Relaxed point defects in Ca6Sn2NF (Fm-3m)

Each is one defect in a periodic cell, named by the atoms that it adds and removes. Nearby atoms may have rearranged, and its site needn't be the most stable one. Unless it was free, the lattice is the bulk crystal's, which may come from another functional.

One F vacancy (Ca72F11N12Sn24, charge -1), relaxed in r2SCAN:
119
Lattice="-9.7804 0 -9.7804 -9.7804 9.7804 0 9.7804 9.7804 -9.7804" pbc="T T T"
N -4.889 14.67 -19.556
Ca 0.001 9.782 -17.201
Ca -4.889 14.671 -17.201
Sn -7.338 12.227 -17.111
Sn -2.45 12.22 -17.108
Sn -7.337 17.108 -17.109
Ca -4.891 9.783 -17.031
Ca -9.779 14.671 -17.031
F -4.887 4.892 -14.672
Ca -4.891 7.421 -14.671
Ca -7.25 9.78 -14.672
N -4.89 9.781 -14.67
Ca -2.529 9.781 -14.669
F -0.001 9.779 -14.669
Ca 2.532 9.783 -14.672
Ca -4.889 12.141 -14.67
Ca -9.783 12.311 -14.671
Ca 0.004 12.313 -14.671
Ca -12.14 14.672 -14.672
N -9.78 14.671 -14.67
Ca -7.419 14.669 -14.669
F -4.891 14.669 -14.669
Ca -2.361 14.671 -14.672
N -0.006 14.671 -14.67
Ca -9.777 17.031 -14.67
Ca -4.89 17.2 -14.671
N -4.89 19.555 -14.67
Ca -4.889 9.779 -12.31
Ca 4.892 9.783 -12.313
Ca -9.781 14.671 -12.31
Ca 0.004 14.672 -12.312
Sn -12.206 7.348 -12.209
Sn -7.33 7.341 -12.233
Sn -2.442 7.334 -12.23
Sn 2.442 7.334 -12.224
Sn -12.223 12.234 -12.231
Sn -7.332 12.225 -12.227
Sn -2.451 12.227 -12.224
Sn 2.43 12.207 -12.206
Sn -2.45 17.107 -12.222
Ca -4.891 4.891 -12.139
Ca -9.781 9.78 -12.14
Ca 0.002 9.783 -12.138
Ca -4.891 14.67 -12.14
Ca -9.781 2.355 -9.779
Ca -4.892 2.532 -9.777
Ca -12.309 4.89 -9.779
F -9.78 4.891 -9.78
Ca -7.251 4.891 -9.781
N -4.89 4.891 -9.785
Ca -2.531 4.89 -9.774
F 0.002 4.892 -9.781
Ca -14.668 7.249 -9.783
Ca -4.889 7.248 -9.774
Ca -9.779 7.426 -9.781
Ca -0.003 7.423 -9.779
Ca -17.204 9.779 -9.778
F -14.671 9.781 -9.78
Ca -12.136 9.783 -9.782
N -9.774 9.786 -9.785
Ca -7.419 9.78 -9.779
F -4.888 9.783 -9.782
Ca -2.358 9.78 -9.779
N 0.001 9.781 -9.78
Ca 2.359 9.781 -9.781
F 4.89 9.779 -9.779
Ca 7.42 9.781 -9.782
N 9.775 9.775 -9.775
Ca -9.78 12.141 -9.779
Ca 0.004 12.139 -9.782
Ca -4.891 12.311 -9.779
Ca 4.89 12.313 -9.786
Ca -7.25 14.672 -9.78
N -4.89 14.671 -9.78
Ca -2.529 14.67 -9.78
F -0.001 14.669 -9.779
Ca 2.532 14.671 -9.786
Ca -4.889 17.031 -9.781
Ca 0 17.201 -9.782
Sn -7.354 2.432 -7.351
Ca -4.893 4.89 -7.394
Sn -2.43 7.354 -7.354
Ca -9.777 9.781 -7.425
Ca -0.001 9.779 -7.422
Ca -4.889 14.671 -7.42
Sn -12.231 7.335 -7.332
Sn -7.349 7.347 -7.35
Sn 2.453 7.335 -7.336
Sn 7.333 7.336 -7.334
Sn -12.207 12.209 -7.349
Sn -7.329 12.235 -7.339
Sn -2.441 12.228 -7.336
Ca -9.779 4.891 -7.249
Ca -0.003 4.89 -7.248
Ca -14.671 9.781 -7.249
Ca -4.892 9.778 -7.248
Ca -4.888 2.384 -4.891
Ca -0.004 2.532 -4.89
Ca -7.396 4.891 -4.888
Ca -2.384 4.89 -4.891
N 0.007 4.891 -4.89
Ca 2.362 4.89 -4.888
Ca -9.776 7.249 -4.89
Ca -0.003 7.248 -4.889
Ca -4.892 7.397 -4.889
Ca -12.31 9.78 -4.89
F -9.78 9.781 -4.89
Ca -7.25 9.782 -4.89
N -4.89 9.787 -4.89
Ca -2.531 9.778 -4.888
F 0.002 9.783 -4.891
Ca -4.889 12.141 -4.889
Ca -0.001 4.89 -2.531
Ca -4.89 9.781 -2.531
Sn -2.431 2.434 -2.43
Ca -4.887 4.891 -2.386
Sn -7.354 7.352 -2.431
Ca -9.783 9.78 -2.355
Sn -7.33 12.226 -2.448
